Relaxed structures from a DFT study of Si at the Σ3 (111)[1-10] symmetric tilt grain boundary (coherent twin) in fcc Ir

They can include metastable forms and reference structures, such as a clean host or a free molecule. Learned potentials proposed many of the starting structures, and made any amorphous part.

A bicrystal and its third vector (Ir143Si), relaxed in r2SCAN:
144
Lattice="8.1564 -4.7091 0 8.1564 4.7091 0 0 0 26.6274" pbc="T T T"
Ir 6.118 -3.533 0
Ir 8.838 -3.532 -0.003
Ir 2.04 -1.176 0
Ir 4.759 -1.178 0
Ir 7.479 -1.178 0
Ir 10.196 -1.178 -0.003
Ir 12.914 -1.178 0
Ir 3.399 1.177 -0.003
Ir 6.118 1.177 0
Ir 8.837 1.176 0
Ir 11.556 1.177 0
Ir 7.478 3.531 0
Ir 6.118 -1.961 2.228
Ir 8.838 -1.963 2.229
Ir 11.555 -1.963 2.229
Ir 2.04 0.393 2.229
Ir 4.761 0.39 2.231
Ir 7.477 0.391 2.228
Ir 10.196 0.395 2.231
Ir 12.916 0.391 2.228
Ir 15.632 0.39 2.231
Ir 6.118 2.748 2.228
Ir 8.838 2.746 2.228
Ir 11.555 2.746 2.228
Ir 4.759 -2.748 4.435
Ir 7.478 -2.748 4.432
Ir 10.197 -2.748 4.438
Ir 0.68 -0.393 4.432
Ir 3.4 -0.393 4.432
Ir 6.123 -0.396 4.445
Ir 8.838 -0.392 4.432
Ir 11.555 -0.392 4.432
Ir 14.27 -0.396 4.445
Ir 4.759 1.961 4.432
Ir 7.478 1.962 4.435
Ir 10.197 1.967 4.445
Ir 6.122 -3.529 6.66
Ir 8.84 -3.531 6.658
Ir 4.754 -1.177 6.66
Ir 7.475 -1.176 6.653
Ir 10.197 -1.181 6.658
Ir 12.918 -1.176 6.653
Ir 3.397 1.178 6.658
Ir 6.115 1.18 6.66
Ir 8.836 1.172 6.66
Ir 11.557 1.172 6.66
Ir 7.483 3.533 6.66
Ir 10.197 3.528 6.653
Ir 7.48 -4.316 8.883
Ir 6.118 -1.96 8.883
Ir 8.847 -1.969 8.89
Ir 11.546 -1.969 8.89
Ir 2.04 0.403 8.89
Ir 4.757 0.393 8.883
Ir 7.475 0.39 8.883
Ir 10.197 0.389 8.883
Ir 12.918 0.39 8.883
Ir 6.119 2.749 8.883
Ir 8.84 2.744 8.883
Ir 11.554 2.744 8.883
Ir 4.759 -2.748 11.086
Ir 7.509 -2.748 11.084
Si 10.197 -2.747 11.118
Ir 0.697 -0.366 11.084
Ir 3.384 -0.366 11.084
Ir 6.12 -0.394 11.087
Ir 8.853 -0.421 11.084
Ir 11.541 -0.421 11.084
Ir 14.274 -0.394 11.087
Ir 4.728 1.961 11.084
Ir 7.478 1.961 11.086
Ir 10.197 1.962 11.087
Ir 6.12 -3.535 13.31
Ir 8.842 -3.53 13.291
Ir 2.041 -1.176 13.31
Ir 4.76 -1.176 13.31
Ir 7.48 -1.18 13.31
Ir 10.197 -1.184 13.291
Ir 12.913 -1.179 13.31
Ir 3.395 1.179 13.291
Ir 6.117 1.175 13.31
Ir 8.84 1.176 13.31
Ir 11.554 1.176 13.31
Ir 7.477 3.533 13.31
Ir 4.759 -2.748 15.536
Ir 7.478 -2.745 15.537
Ir 10.197 -2.748 15.519
Ir 0.684 -0.395 15.537
Ir 3.397 -0.395 15.537
Ir 6.117 -0.393 15.541
Ir 8.835 -0.395 15.537
Ir 11.559 -0.395 15.537
Ir 14.276 -0.393 15.541
Ir 4.759 1.964 15.537
Ir 7.478 1.961 15.536
Ir 10.197 1.96 15.541
Ir 7.48 -4.316 17.745
Ir 3.399 -1.962 17.743
Ir 6.12 -1.963 17.743
Ir 8.839 -1.964 17.743
Ir 11.554 -1.964 17.743
Ir 2.04 0.394 17.743
Ir 4.757 0.393 17.745
Ir 7.479 0.391 17.743
Ir 10.197 0.389 17.745
Ir 12.915 0.391 17.743
Ir 6.117 2.746 17.743
Ir 8.838 2.747 17.743
Ir 6.118 -3.532 19.967
Ir 8.837 -3.533 19.967
Ir 2.04 -1.177 19.968
Ir 4.759 -1.179 19.967
Ir 7.478 -1.178 19.968
Ir 10.197 -1.177 19.967
Ir 12.915 -1.178 19.968
Ir 3.4 1.176 19.967
Ir 6.119 1.177 19.967
Ir 8.837 1.177 19.967
Ir 11.557 1.177 19.967
Ir 7.478 3.53 19.967
Ir 4.759 -2.748 22.188
Ir 7.479 -2.747 22.191
Ir 10.197 -2.748 22.19
Ir 0.682 -0.393 22.191
Ir 3.398 -0.393 22.191
Ir 6.119 -0.393 22.189
Ir 8.837 -0.394 22.191
Ir 11.556 -0.394 22.191
Ir 14.274 -0.393 22.189
Ir 4.758 1.962 22.191
Ir 7.478 1.961 22.188
Ir 10.197 1.962 22.189
Ir 7.478 -4.317 24.397
Ir 3.4 -1.963 24.398
Ir 6.118 -1.963 24.398
Ir 8.837 -1.963 24.398
Ir 11.556 -1.963 24.398
Ir 2.04 0.392 24.398
Ir 4.758 0.392 24.397
Ir 7.478 0.392 24.398
Ir 10.196 0.391 24.397
Ir 12.915 0.392 24.398
Ir 6.119 2.746 24.398
Ir 8.836 2.746 24.398

A bicrystal and its third vector (Ir59Si), relaxed in r2SCAN:
60
Lattice="4.0782 2.3546 0.0001 -5.4376 4.7091 -0.0001 0.0007 0.0002 26.6087" pbc="T T T"
Ir 0.68 1.178 -0.002
Ir -3.398 3.534 0.004
Ir -0.678 3.532 0.004
Ir 2.04 3.532 0.005
Ir -2.039 5.888 0.005
Ir -2.037 2.749 2.23
Ir 0.682 2.748 2.234
Ir 3.4 2.748 2.233
Ir -3.397 5.104 2.234
Ir -0.677 5.103 2.23
Ir -0.678 1.964 4.433
Ir -4.757 4.319 4.433
Ir -2.032 4.316 4.443
Ir 0.681 4.325 4.443
Ir 2.036 1.962 4.451
Ir 0.683 1.181 6.661
Ir -3.403 3.527 6.657
Ir -0.687 3.532 6.657
Ir 2.043 3.53 6.661
Ir -2.04 5.893 6.661
Ir -2.042 2.745 8.88
Ir 0.688 2.745 8.901
Ir 3.39 2.743 8.901
Ir -3.397 5.112 8.901
Ir -0.684 5.102 8.88
Ir -0.67 1.943 11.078
Si 2.034 1.963 11.115
Ir -4.77 4.338 11.078
Ir -2.043 4.319 11.081
Ir 0.678 4.315 11.081
Ir 0.688 1.183 13.266
Ir -3.397 3.536 13.303
Ir -0.676 3.532 13.303
Ir 2.04 3.53 13.272
Ir -2.042 5.89 13.271
Ir -0.674 1.964 15.523
Ir 2.043 1.965 15.505
Ir -4.754 4.321 15.523
Ir -2.041 4.318 15.526
Ir 0.679 4.315 15.526
Ir -2.037 2.749 17.728
Ir 0.683 2.746 17.726
Ir 3.4 2.748 17.726
Ir -3.398 5.105 17.726
Ir -0.677 5.103 17.728
Ir 0.682 1.178 19.949
Ir -3.396 3.533 19.95
Ir -0.678 3.533 19.95
Ir 2.041 3.533 19.951
Ir -2.037 5.888 19.951
Ir -0.675 1.965 22.174
Ir 2.043 1.964 22.174
Ir -4.753 4.319 22.174
Ir -2.035 4.32 22.173
Ir 0.685 4.318 22.173
Ir 0.685 2.749 24.383
Ir -2.034 2.75 24.38
Ir 3.405 2.75 24.382
Ir -3.394 5.105 24.382
Ir -0.674 5.104 24.381

A bicrystal and its third vector (Ir35Si), relaxed in r2SCAN:
36
Lattice="4.0782 -2.3546 -0.0002 4.0782 2.3546 0.0001 -0.0004 0.0013 26.5659" pbc="T T T"
Ir 2.04 -1.174 0.007
Ir 4.758 -1.176 0.006
Ir 3.4 1.179 0.007
Ir 2.04 0.4 2.236
Ir 4.764 0.391 2.236
Ir 7.472 0.391 2.236
Ir 0.68 -0.391 4.429
Ir 3.399 -0.391 4.429
Ir 6.118 -0.391 4.473
Ir 2.039 -1.171 6.661
Ir 4.754 -1.179 6.66
Ir 3.404 1.175 6.661
Ir 2.039 0.406 8.903
Ir 4.77 0.386 8.904
Ir 7.465 0.387 8.904
Ir 0.681 -0.39 11.061
Ir 3.397 -0.39 11.061
Si 6.117 -0.389 11.095
Ir 4.763 -1.17 13.234
Ir 3.392 1.185 13.234
Ir 6.116 1.176 13.236
Ir 0.679 -0.388 15.486
Ir 3.398 -0.388 15.486
Ir 6.116 -0.389 15.474
Ir 3.396 -1.959 17.687
Ir 2.038 0.398 17.687
Ir 4.759 0.395 17.687
Ir 2.039 -1.172 19.911
Ir 4.756 -1.174 19.91
Ir 3.399 1.18 19.911
Ir 0.679 -0.388 22.135
Ir 3.398 -0.389 22.135
Ir 6.117 -0.389 22.131
Ir 3.4 -1.957 24.342
Ir 2.039 0.394 24.342
Ir 4.756 0.398 24.342
